Relaxed structures: amorphous SiO2/HfO2 with an oxide layer of 75% W and 25% Mg

Each slab has the added oxide between SiO2 below and HfO2 above. Learned potentials melted, quenched and relaxed it. DFT then relaxed only its middle, for up to 12 steps.

A slab (Hf24Mg2O116Si24W6), relaxed in r2SCAN:
172
Lattice="10.5 0 0 0 10.5 0 0 0 30" pbc="T T F"
O 7.008 1.477 5.287
O 7.602 4.289 5.32
O 7.91 9.407 5.373
O 3.692 1.853 5.488
O 8.846 6.849 5.546
O 3.615 4.779 5.588
O 2.352 7.379 5.663
O 5.194 10.15 5.691
O 0.074 8.82 5.896
Si 6.789 10.482 5.932
O 2.514 9.981 5.989
Si 7.038 2.917 6.057
Si 9.007 8.393 6.098
Si 3.836 0.393 6.241
Si 3.943 3.288 6.242
Si 7.943 5.652 6.193
Si 2.973 6.073 6.41
Si 1.629 8.667 6.384
O 6.534 6.389 6.505
O 5.534 3.272 6.598
O 8.116 2.613 7.223
O 1.665 5.462 7.162
O 4.109 6.675 7.416
O 2.869 3.189 7.472
O 8.678 5.124 7.557
O 6.96 10.434 7.553
O 8.649 8.45 7.697
O 3.984 0.674 7.847
O 0.127 3.354 7.775
Si 5.672 6.67 7.836
Si 1.584 4.051 7.94
O 1.655 8.47 8.01
Si 9.042 3.619 8.071
O 6.181 8.06 8.532
Si 7.398 9.168 8.473
O 5.913 5.393 8.804
Si 3.646 0.301 9.415
O 8.863 3.375 9.609
O 1.663 4.18 9.553
Si 2.112 8.29 9.552
O 3.462 9.169 9.637
O 2.304 1.016 9.792
O 2.385 6.732 9.944
O 7.773 9.852 9.898
Mg 0.932 2.202 10.095
O 10.185 0.594 10.203
O 4.906 0.651 10.437
Si 5.506 5.119 10.387
O 3.933 4.707 10.618
Si 2.377 5.262 10.621
O 0.934 8.781 10.568
Si 8.654 0.335 10.838
O 6.57 3.99 10.913
Si 8.075 3.382 11.03
O 5.689 6.532 11.159
O 8.023 1.754 11.32
Si 0.374 10.046 11.391
O 1.304 5.147 11.84
O 0.602 2.623 11.875
O 9.072 4.278 11.917
O 9.332 9.942 12.049
Si 4.865 0.438 12.064
O 4.545 9.278 12.243
Si 0.161 4.04 12.378
O 1.398 10.441 12.54
O 3.601 1.342 12.581
W 5.399 7.704 12.616
O 7.07 8.129 12.714
O 3.686 6.443 12.836
O 6.224 0.613 12.897
Si 2.347 0.849 13.506
O 7.31 5.5 13.901
O 10.495 4.209 13.973
Hf 7.582 0.83 14.41
O 1.443 1.85 14.425
O 5.331 7.39 14.398
O 7.142 2.807 14.482
W 3.563 5.949 14.6
O 3.149 10.454 14.606
O 4.884 4.603 14.662
O 2.058 5.141 14.849
Mg 7.498 7.326 14.773
O 9.537 6.723 15.024
O 9.511 1.023 15.094
O 7.658 9.306 15.123
W 6.718 4.446 15.188
O 2.796 7.642 15.165
W 10.162 5.179 15.528
Si 0.456 1.467 15.724
O 8.675 4.361 15.97
O 6.574 0.764 16.115
Si 3.097 0.41 16.172
O 6.706 6.006 16.334
O 1.481 0.4 16.515
O 4.025 6.152 16.538
O 4.006 1.649 16.573
O 0.249 2.574 16.897
O 3.732 9.545 16.911
O 6.212 3.733 17.017
W 3.078 7.864 16.994
W 7.606 9.684 16.984
O 0.449 5.504 17.121
O 9.324 9.426 17.326
O 1.416 8.032 17.466
O 6.704 8.355 17.625
Hf 5.649 1.84 17.842
Hf 5.503 5.478 17.992
O 7.345 0.534 18.28
O 3.928 7.279 18.578
O 4.391 3.979 18.721
O 9.184 4.025 18.821
O 9.184 7.414 18.838
O 4.622 0.633 18.93
Hf 0.139 2.462 18.962
Hf 10.373 5.742 19.123
Hf 0.06 9.055 19.078
O 9.888 0.564 19.178
O 1.949 1.951 19.607
O 1.192 4.297 19.628
O 6.773 5.752 19.599
O 1.921 9.535 19.664
O 6.858 2.348 19.83
O 1.059 7.164 19.916
Hf 8.056 0.563 20.248
Hf 3.253 0.496 20.277
Hf 3.08 3.858 20.25
Hf 7.908 3.964 20.349
Hf 7.867 7.572 20.345
O 7.027 9.319 20.319
Hf 2.939 7.636 20.399
O 9.297 2.381 20.818
O 3.749 5.764 20.811
O 9.466 9.118 20.802
O 4.098 2.291 20.946
O 9.17 5.728 20.85
O 4.095 9.192 20.919
O 2.844 0.513 22.482
O 8.094 0.496 22.481
O 2.844 4.007 22.475
O 8.094 3.997 22.476
O 2.844 7.516 22.478
O 8.094 7.5 22.479
O 0.123 0.507 22.677
O 5.373 0.504 22.674
O 0.123 4.004 22.677
O 5.373 4.004 22.671
O 0.121 7.509 22.678
O 5.373 7.507 22.673
Hf 4.258 2.255 22.96
Hf 9.509 2.254 22.963
Hf 4.261 5.756 22.957
Hf 9.511 5.753 22.962
Hf 4.256 9.257 22.964
Hf 9.507 9.256 22.966
Hf 1.594 0.509 24.068
Hf 6.842 0.499 24.066
Hf 1.598 4.007 24.063
Hf 6.846 3.999 24.061
Hf 1.596 7.51 24.065
Hf 6.844 7.5 24.064
O 8.138 2.248 24.434
O 2.891 2.262 24.437
O 8.143 5.744 24.434
O 2.894 5.759 24.429
O 8.138 9.245 24.44
O 2.889 9.261 24.439
O 0.448 2.259 24.493
O 5.697 2.253 24.488
O 0.453 5.759 24.488
O 5.7 5.753 24.485
O 0.446 9.261 24.494
O 5.696 9.252 24.492

A slab (Hf24Mg2O116Si24W6), relaxed in r2SCAN:
172
Lattice="10.5 0 0 0 10.5 0 0 0 30" pbc="T T F"
O 0.666 5.363 5.118
O 9.705 2.914 5.2
O 2.442 7.147 5.488
O 10.183 0.298 5.627
O 4.953 0.424 5.559
O 7.594 1.298 5.638
O 0.193 8.203 5.724
O 2.316 9.972 5.725
Si 10.303 4.247 5.934
Si 0.956 6.766 5.941
Si 9.18 1.547 5.976
O 4.221 5.457 5.966
O 5.508 2.968 6.094
Si 6.073 1.426 6.241
O 6.653 5.391 6.231
O 4.506 8.368 6.186
Si 0.749 9.684 6.19
Si 3.874 9.891 6.261
O 9.153 5.271 6.392
Si 3.725 6.947 6.424
Si 5.353 4.503 6.611
Si 7.882 5.614 7.237
O 0.578 3.699 7.255
O 0.909 6.389 7.54
O 9.308 1.839 7.575
O 6.154 0.969 7.806
O 0.769 9.697 7.823
O 3.804 10.355 7.825
O 7.91 7.113 7.887
O 3.369 6.848 8.02
O 5.13 4.514 8.232
Si 10.492 2.656 8.35
O 7.689 4.542 8.458
O 1.204 1.643 8.728
Si 2.011 6.292 8.726
Si 4.909 0.551 8.775
Si 0.985 0.086 9.149
Si 6.316 4.749 9.319
O 4.383 1.928 9.453
O 2.247 4.832 9.452
Si 7.748 7.18 9.501
O 9.882 3.349 9.671
O 6.419 6.28 9.876
O 1.53 7.249 9.95
O 5.278 10.089 10.023
O 10.154 0.066 10.089
O 9.068 6.468 10.129
O 2.196 10.074 10.106
O 7.666 8.638 10.185
O 6.141 3.699 10.506
Si 4.939 2.655 10.795
Si 2.415 4.398 11.034
Si 10.01 3.409 11.289
O 3.675 3.464 11.377
O 1.087 3.657 11.576
Si 1.615 7.034 11.558
Si 5.257 10.438 11.624
Si 10.016 0.42 11.673
Si 9.209 6.251 11.731
Si 2.278 9.901 11.722
O 5.586 1.529 11.767
Si 7.76 8.819 11.813
O 9.578 1.967 11.9
O 9.127 4.629 11.937
O 2.599 5.788 11.861
O 0.17 6.734 12.207
O 2.165 8.372 12.238
O 8.91 9.884 12.243
O 3.747 10.329 12.22
O 0.999 0.202 12.345
O 6.329 9.424 12.303
O 8.132 7.316 12.393
O 5.444 0.513 14.62
O 6.538 5.82 14.624
O 4.19 7.455 14.973
O 4.064 4.926 15.69
O 7.786 2.407 15.762
W 5.568 6.641 15.757
Mg 2.636 8.172 15.793
O 0.542 3.243 15.886
O 0.735 8.77 16.015
W 4.616 0.661 16.094
O 3.361 9.929 16.174
O 3.888 2.386 16.273
O 6.561 7.977 16.404
W 4.218 4.018 17.164
W 7.811 3.015 17.339
O 8.651 4.56 17.261
O 5.784 0.384 17.424
W 0.762 2.86 17.515
O 5.926 3.284 17.463
O 5.412 5.721 17.478
O 2.008 7.132 17.495
O 9.488 7.052 17.519
O 1.767 1.397 17.604
W 0.419 8.175 17.628
O 2.364 4.09 17.723
Mg 7.872 8.463 17.702
O 9.502 2.042 17.806
O 9.538 9.567 18.042
O 7.406 1.839 19.059
O 0.226 4.043 19.066
O 1.218 9.194 19.105
O 3.981 1.807 19.229
O 4.195 4.484 19.194
O 7.443 7.065 19.151
O 7.328 9.74 19.304
Hf 9.08 0.569 19.413
O 7.416 4.521 19.42
Hf 9.136 5.768 19.376
O 0.503 6.722 19.441
O 4.04 7.001 19.372
O 4.023 9.781 19.363
Hf 2.369 5.909 19.453
Hf 2.346 0.563 19.602
Hf 5.654 0.556 19.551
Hf 5.78 5.896 19.62
O 0.448 1.291 19.739
Hf 3.981 3.179 20.814
Hf 0.395 3.025 20.895
Hf 7.429 3.183 20.889
O 9.19 7.272 20.924
Hf 0.539 8.312 20.881
Hf 4.004 8.439 20.857
Hf 7.505 8.434 20.852
O 5.741 2.049 21.023
O 9.063 2.037 21.037
O 2.293 2.067 21.08
O 2.246 4.591 21.077
O 2.281 7.267 21.078
O 5.796 7.33 21.103
O 9.313 9.813 21.132
O 9.315 4.598 21.216
O 5.672 4.621 21.3
O 2.233 9.838 21.312
O 5.733 9.871 21.297
O 0.49 3.477 22.948
O 3.993 3.474 22.943
O 7.491 3.478 22.943
O 0.498 8.727 22.93
O 3.993 8.726 22.941
O 7.492 8.728 22.934
O 0.496 0.757 23.127
O 3.997 0.753 23.14
O 7.494 0.756 23.134
O 0.498 6.002 23.132
O 3.995 6.002 23.133
O 7.496 6.005 23.131
Hf 2.246 4.887 23.427
Hf 5.745 4.888 23.422
Hf 9.244 4.89 23.428
Hf 2.245 10.139 23.419
Hf 5.746 10.14 23.424
Hf 9.245 10.143 23.413
Hf 0.494 2.222 24.528
Hf 3.996 2.225 24.529
Hf 7.495 2.227 24.527
Hf 0.498 7.479 24.516
Hf 3.997 7.473 24.524
Hf 7.496 7.478 24.519
O 2.241 1.076 24.947
O 9.247 1.079 24.944
O 2.245 3.519 24.903
O 5.743 3.519 24.898
O 9.238 3.523 24.905
O 2.248 6.328 24.948
O 5.746 6.327 24.947
O 9.247 6.333 24.946
O 2.24 8.771 24.894
O 5.749 8.768 24.896
O 9.246 8.774 24.884
O 5.748 1.077 24.955

A slab (Hf24Mg2O116Si24W6), relaxed in r2SCAN:
172
Lattice="10.5 0 0 0 10.5 0 0 0 31" pbc="T T F"
O 9.567 7.525 5.518
O 6.724 8.22 5.496
O 1.742 6.793 5.973
O 4.538 7.1 6.017
Si 8.147 7.855 6.285
Si 5.357 8.448 6.434
Si 0.199 6.823 6.496
O 7.968 3.675 6.666
O 10.166 5.298 6.745
Si 3.17 6.574 6.745
O 4.016 9.436 6.777
O 5.403 3.307 6.946
O 6.979 1.038 6.958
O 3.407 5.007 6.997
O 7.877 6.436 7.13
O 8.493 9.266 7.067
Si 6.842 2.643 7.294
Si 8.683 5.002 7.351
O 6.141 8.973 7.791
Si 7.304 10.127 7.779
Si 4.506 4.257 7.913
O 0.11 7.643 7.898
O 3.148 7.397 8.15
Si 3.329 9.028 8.225
O 1.824 9.548 8.474
O 5.345 5.358 8.826
O 6.963 2.756 8.904
O 3.683 3.305 8.924
O 8.854 4.557 8.925
Si 0.592 8.653 9.062
O 7.638 0.006 9.306
O 4.172 9.455 9.541
O 10.077 9.801 9.545
O 9.391 1.949 9.551
Si 8.322 3.204 9.677
Si 8.997 0.383 10.057
O 1.187 7.748 10.259
Si 5.474 5.869 10.377
Si 3.553 3.626 10.52
O 2.134 4.407 10.66
O 7.026 6.209 10.757
O 4.729 7.245 10.778
Si 4.599 8.854 10.96
O 4.738 4.602 11.114
O 7.882 3.412 11.226
O 3.481 2.292 11.45
O 9.524 7.13 11.372
O 5.932 9.645 11.433
O 8.518 0.052 11.603
O 10.202 4.211 11.69
Si 0.577 7.435 11.717
Si 8.045 6.758 11.912
Si 1.236 4.569 11.987
O 3.439 9.135 12.034
Si 7.289 9.706 12.312
Si 8.769 4.051 12.422
O 1.271 6.138 12.422
O 7.583 8.13 12.62
O 0.854 8.771 12.604
Si 2.732 2.12 12.888
O 8.204 5.49 12.916
O 2.031 0.658 12.976
O 1.758 3.433 13.045
Si 2.239 9.537 13.011
O 8.903 3.092 13.705
O 7.004 10.409 13.756
O 3.783 2.236 14.123
O 2.641 8.945 14.467
O 5.68 4.183 14.928
Si 9.618 3.085 15.148
O 0.237 1.927 15.189
W 4.314 3.358 15.521
W 6.346 10.035 15.502
O 4.639 10.244 15.539
O 1.147 7.086 15.628
O 10.222 4.491 15.708
O 6.691 8.39 15.839
O 3.088 4.577 15.86
W 1.933 8.508 16.139
O 1.138 10.222 16.055
O 8.507 2.866 16.343
Si 0.942 1.247 16.503
O 6.978 0.642 16.833
O 2.254 2.109 16.899
O 4.842 2.512 17.052
Mg 1.528 4.265 17.108
O 3.402 8.115 17.139
Hf 8.901 4.761 17.318
O 8.935 6.877 17.279
O 9.009 9.744 17.555
O 10.448 1.435 17.758
O 6.758 4.95 17.779
O 0.81 8.448 17.8
Hf 8.503 1.383 17.896
O 10.493 4.674 18.332
W 9.551 8.213 18.283
O 5.53 9.073 18.536
O 3.18 10.448 18.485
Hf 3.59 2.061 18.581
O 2.804 3.961 18.642
O 8.126 3.202 18.909
W 3.798 8.818 18.957
O 3.166 7.03 19.427
W 6.812 4.599 19.526
O 5.06 3.537 19.637
O 8.26 8.604 19.687
O 10.363 7.298 19.84
O 8.248 0.826 19.87
O 5.153 1.095 19.895
O 8.243 5.619 19.903
Hf 3.583 5.082 20.091
O 5.551 5.93 20.148
O 1.923 1.784 20.23
Mg 10.208 5.233 20.192
Hf 6.601 10.059 20.25
O 2.287 9.048 20.392
O 4.728 8.984 20.719
O 1.636 5.144 20.8
O 6.98 3.469 21.239
O 10.048 3.575 21.223
Hf 1.552 7.306 21.313
Hf 8.615 2.201 21.397
Hf 1.662 0.09 21.451
Hf 5.174 2.333 21.479
Hf 8.9 7.799 21.543
Hf 1.504 3.165 21.634
O 3.538 3.651 21.652
Hf 5.484 7.386 21.656
O 7.027 8.88 21.776
O 0.19 8.96 21.793
O 6.835 1.038 21.996
O 0.027 1.215 22.025
O 3.525 6.561 21.975
O 3.422 0.893 22.106
O 10.322 6.349 22.072
O 7.177 6.433 22.102
O 1.714 2.339 23.666
O 5.226 2.34 23.663
O 8.719 2.346 23.663
O 1.723 7.588 23.658
O 5.218 7.591 23.66
O 8.718 7.593 23.657
O 1.72 5.059 23.854
O 5.219 5.061 23.85
O 8.719 5.066 23.858
O 1.717 10.311 23.855
O 5.219 10.313 23.859
O 8.718 10.316 23.854
Hf 3.468 0.925 24.146
Hf 6.969 0.931 24.148
Hf 10.468 0.931 24.147
Hf 3.469 6.177 24.141
Hf 6.968 6.18 24.14
Hf 10.47 6.178 24.141
Hf 1.718 3.592 25.248
Hf 5.22 3.594 25.245
Hf 8.719 3.593 25.249
Hf 1.717 8.839 25.244
Hf 5.218 8.84 25.247
Hf 8.717 8.843 25.242
O 3.471 2.296 25.615
O 6.973 2.299 25.623
O 10.466 2.298 25.624
O 3.469 7.544 25.616
O 6.968 7.548 25.615
O 10.471 7.547 25.612
O 3.47 4.739 25.671
O 6.966 4.742 25.669
O 10.47 4.741 25.672
O 3.465 9.987 25.674
O 6.969 9.989 25.672
O 10.467 9.988 25.671

A slab (Hf24Mg2O116Si24W6), relaxed in r2SCAN:
172
Lattice="10.5 0 0 0 10.5 0 0 0 30" pbc="T T F"
O 8.241 4.316 5.14
O 5.349 4.508 5.272
O 0.232 5.026 5.259
O 10.277 2.437 5.661
O 2.716 5.594 5.673
O 0.695 7.567 5.729
Si 9.689 3.949 5.845
O 0.072 10.287 5.908
Si 6.854 4.629 5.954
O 8.18 1.117 6.102
Si 1.188 6.043 6.077
O 2.595 9.152 6.088
Si 3.985 4.705 6.198
O 5.634 1.477 6.321
O 3.477 3.138 6.436
Si 0.996 9.025 6.396
Si 9.772 1.103 6.46
O 6.851 6.189 6.464
O 5.046 8.304 6.901
Si 7.044 1.832 7.016
Si 4.295 1.884 7.134
O 6.988 3.467 7.106
Si 3.743 9.258 7.238
O 4.532 5.652 7.448
Si 5.669 6.847 7.404
O 3.729 0.395 7.451
O 9.613 4.097 7.473
O 0.929 5.877 7.688
O 0.747 9.041 8.007
O 9.845 1.242 8.111
O 7.288 1.22 8.512
O 4.702 2.615 8.518
Si 10.188 5.199 8.511
O 3.22 8.6 8.631
O 8.946 6.193 8.795
O 6.398 7.083 8.829
Si 8.729 1.11 9.239
Si 1.721 8.84 9.292
O 0.505 4.487 9.675
Si 7.631 6.546 9.748
O 8.982 2.49 10.032
Si 4.355 2.583 10.133
O 9.088 10.261 10.112
O 1.569 7.502 10.209
O 1.263 10.078 10.287
O 2.842 3.234 10.381
O 7.388 5.164 10.535
O 4.32 1.073 10.727
O 5.63 3.285 10.856
Si 1.5 4.047 10.867
O 7.745 7.733 10.873
Si 10.368 10.275 11.174
Si 2.397 6.858 11.442
O 4.025 6.94 11.47
O 6.332 10.046 11.515
Si 9.509 2.627 11.551
Si 6.85 4.064 11.586
O 1.978 5.343 11.665
O 10.056 1.161 11.922
O 0.372 3.439 11.868
Si 4.907 0.224 11.993
Si 7.089 8.7 12.002
O 8.133 3.217 12.204
O 3.898 9.493 12.321
O 0.183 9.308 12.444
O 6.245 4.804 12.872
O 2.218 7.633 12.866
O 6.016 7.944 12.994
O 8.28 9.107 13.018
O 5.068 1.131 13.335
W 4.198 7.679 13.292
Mg 2.093 9.847 13.257
O 2.478 1.186 13.598
O 3.997 3.479 13.57
Si 5.12 4.547 13.991
Si 3.784 1.913 14.086
O 4.409 6.03 14.119
W 9.703 8.938 14.228
O 10.051 0.716 14.391
O 9.867 7.196 14.477
O 3.554 8.507 14.737
O 7.419 1.394 14.823
O 9.427 3.666 14.853
O 1.022 9.289 14.883
W 9.063 1.915 15.209
O 5.901 4.066 15.339
Hf 0.276 5.183 15.462
O 1.524 3.725 15.582
O 8.618 9.384 15.585
O 3.878 2.049 15.738
O 1.903 6.497 15.78
W 1.883 8.24 16.252
Hf 7.156 0.119 16.62
O 8.968 1.375 16.91
O 5.927 8.975 16.893
Hf 2.475 2.857 17.02
W 5.398 3.513 17.085
O 3.89 4.493 17.081
O 6.12 1.704 17.248
O 10.243 5.212 17.218
O 0.415 8.289 17.318
O 3.09 8.823 17.286
O 1.269 1.402 17.494
O 6.559 4.337 18.017
O 7.444 10.124 18.526
O 4.244 2.636 18.639
O 7.197 7.177 18.636
W 5.987 8.473 18.688
O 1.72 3.608 19.049
O 4.599 7.342 18.993
O 9.54 3.204 19.054
Hf 0.333 1.604 19.23
Hf 0.129 5.016 19.156
O 9.507 6.741 19.227
O 10.004 10.246 19.23
Mg 5.638 1.324 19.252
O 4.875 10.04 19.258
Hf 0.278 8.314 19.387
O 1.544 6.445 19.561
O 2.002 8.839 20.181
O 1.994 1.34 20.344
O 7.209 1.601 20.329
Hf 3.247 3.102 20.402
Hf 8.013 6.826 20.53
Hf 3.273 6.889 20.486
O 6.925 8.678 20.492
Hf 8.339 10.337 20.524
Hf 8.239 3.338 20.63
O 7.203 5.034 20.612
Hf 3.37 10.235 20.598
O 3.921 4.986 20.894
O 4.447 1.562 21.042
O 9.78 4.877 21.049
O 9.497 8.519 21.045
O 9.634 1.529 21.073
O 4.284 8.497 21.212
O 3.147 3.269 22.691
O 8.397 3.263 22.692
O 3.146 6.764 22.691
O 8.396 6.767 22.691
O 3.145 10.263 22.69
O 8.396 10.266 22.692
O 0.427 3.264 22.887
O 5.675 3.264 22.889
O 0.425 6.76 22.888
O 5.675 6.766 22.886
O 0.423 10.263 22.888
O 5.676 10.265 22.888
Hf 4.564 1.514 23.172
Hf 9.812 1.514 23.174
Hf 4.561 5.015 23.174
Hf 9.812 5.012 23.174
Hf 4.561 8.516 23.173
Hf 9.811 8.512 23.173
Hf 1.899 3.264 24.277
Hf 7.149 3.264 24.278
Hf 1.899 6.761 24.277
Hf 7.147 6.765 24.276
Hf 1.898 10.262 24.275
Hf 7.149 10.264 24.279
O 3.196 1.516 24.643
O 8.446 1.517 24.649
O 3.195 5.017 24.649
O 8.443 5.015 24.646
O 3.196 8.514 24.648
O 8.447 8.515 24.649
O 0.754 1.514 24.7
O 6.003 1.514 24.703
O 0.752 5.012 24.704
O 6.002 5.016 24.701
O 0.754 8.512 24.698
O 6.004 8.517 24.7

A slab (Hf24Mg2O116Si24W6), relaxed in r2SCAN:
172
Lattice="10.5 0 0 0 10.5 0 0 0 30" pbc="T T F"
O 6.974 1.133 5.157
O 4.211 0.313 5.338
O 9.504 0.503 5.347
O 8.792 3.213 5.347
O 1.548 0.157 5.381
Si 8.408 1.641 5.746
O 10.424 8.464 5.875
Si 5.689 0.572 6.008
O 9.564 5.928 5.995
Si 0.152 10.073 6.041
Si 2.854 0.858 6.053
O 3.076 2.492 6.128
Si 8.686 4.574 6.292
O 7.142 5.053 6.274
O 6.045 9.573 6.502
Si 9.586 7.378 6.772
O 4.683 4.481 6.891
O 8.088 7.968 6.871
O 5.433 1.809 7.044
Si 4.251 2.934 7.19
Si 5.97 5.375 7.337
O 8.391 1.663 7.38
O 5.741 6.997 7.417
Si 6.633 8.383 7.415
O 2.651 0.529 7.664
O 0.504 2.255 7.719
O 0.215 10.229 7.676
O 9.149 4.119 7.786
Si 9.465 2.589 8.182
Si 1.196 0.878 8.297
O 10.138 7.206 8.306
O 3.826 2.789 8.73
O 6.43 4.784 8.773
O 6.766 9.087 8.857
O 9.347 2.216 9.742
O 1.203 1.002 9.902
Si 10.281 7.011 9.876
O 2.039 4.013 10.008
Si 3.499 3.443 10.14
Si 6.079 4.327 10.255
O 0.157 5.493 10.301
O 0.906 8.106 10.356
Si 6.341 9.469 10.432
O 5.344 0.258 10.527
O 6.204 2.725 10.484
O 4.508 4.666 10.5
Si 10.495 1.679 10.776
O 8.967 7.176 10.852
O 3.699 2.241 11.204
Si 1.003 4.415 11.159
O 5.514 8.251 11.152
Si 5.22 1.68 11.284
O 7.012 5.137 11.274
O 7.606 9.931 11.369
O 0.39 2.99 11.63
O 3.015 7.346 11.63
O 9.967 0.473 11.697
Si 1.544 8.043 11.838
Si 4.509 7.605 12.274
Si 8.496 0.386 12.359
O 1.781 5.085 12.424
Si 9.247 6.622 12.371
O 8.055 1.959 12.496
O 0.216 7.402 12.7
Si 6.677 5.539 12.815
O 1.862 9.273 12.846
O 5.578 1.744 12.871
O 9.823 5.175 12.918
O 5.237 6.272 12.862
O 7.822 6.676 13.166
Si 6.89 2.482 13.512
O 6.745 4.109 13.614
O 4.198 8.534 13.583
O 8.553 10.334 13.877
W 0.896 5.599 14.03
O 2.106 7.044 14.475
W 2.56 8.87 14.583
O 7.206 1.822 14.962
O 1.218 4.224 14.955
O 3.992 4.628 15.033
O 1.323 10.037 15.146
O 10.109 6.382 15.223
O 3.888 9.982 15.478
W 8.047 0.26 15.708
O 6.829 9.543 15.878
O 6.183 6.045 16.142
O 9.511 9.762 16.225
O 9.351 4.006 16.515
W 4.772 5.011 16.505
O 2.379 8.401 16.655
Mg 6.927 7.77 16.771
W 9.879 5.572 16.944
Hf 0.727 9.633 17.21
O 8.149 1.119 17.334
O 5.223 3.464 17.349
W 3.973 9.679 17.274
O 1.122 5.757 17.422
O 8.596 6.906 17.374
O 5.132 8.32 17.413
O 3.689 6.023 17.546
O 4.989 0.586 17.649
O 2.341 0.338 17.767
O 10.482 0.271 18.744
Hf 2.207 6.832 18.813
O 0.469 8.213 18.771
O 9.601 5.256 18.876
Hf 5.237 2.183 18.978
O 3.239 3.154 19.037
O 7.16 8.435 19.02
O 3.343 8.683 18.974
O 7.173 3.11 19.064
Hf 8.691 1.653 19.249
O 0.003 2.742 19.208
Mg 5.249 7.377 19.348
Hf 1.799 1.675 19.375
Hf 8.43 6.834 19.509
O 6.645 5.94 19.616
O 6.609 0.807 19.787
O 3.847 0.919 20.02
O 3.833 6.186 20.047
O 1.48 5.454 20.155
Hf 0.062 9.458 20.484
Hf 10.38 4.282 20.573
Hf 3.278 4.388 20.633
Hf 7.115 9.624 20.616
O 8.894 0.202 20.666
Hf 7.116 4.285 20.662
Hf 3.346 9.653 20.749
O 1.559 0.293 20.812
O 5.199 3.395 20.915
O 8.838 8.216 21.028
O 5.232 8.654 21.032
O 8.716 2.942 21.093
O 1.689 3.057 21.139
O 8.746 5.519 21.093
O 1.749 8.273 21.106
O 3.47 4.219 22.764
O 6.981 4.217 22.766
O 10.477 4.219 22.767
O 3.473 9.467 22.758
O 6.981 9.467 22.76
O 10.476 9.468 22.759
O 3.472 1.69 22.958
O 6.978 1.689 22.956
O 10.474 1.691 22.961
O 3.476 6.939 22.959
O 6.974 6.938 22.955
O 10.473 6.938 22.959
Hf 1.723 2.806 23.25
Hf 5.224 2.804 23.242
Hf 8.726 2.808 23.248
Hf 1.723 8.053 23.241
Hf 5.225 8.054 23.243
Hf 8.725 8.055 23.241
Hf 3.473 0.215 24.345
Hf 6.976 0.219 24.345
Hf 10.474 0.215 24.346
Hf 6.974 5.47 24.349
Hf 3.473 5.467 24.35
Hf 10.473 5.468 24.352
O 1.726 4.172 24.726
O 5.221 4.173 24.714
O 8.729 4.173 24.725
O 1.727 9.418 24.715
O 5.225 9.422 24.714
O 8.727 9.422 24.716
O 1.723 1.361 24.776
O 5.225 1.363 24.768
O 8.724 1.365 24.775
O 1.723 6.615 24.773
O 5.226 6.615 24.776
O 8.72 6.616 24.773
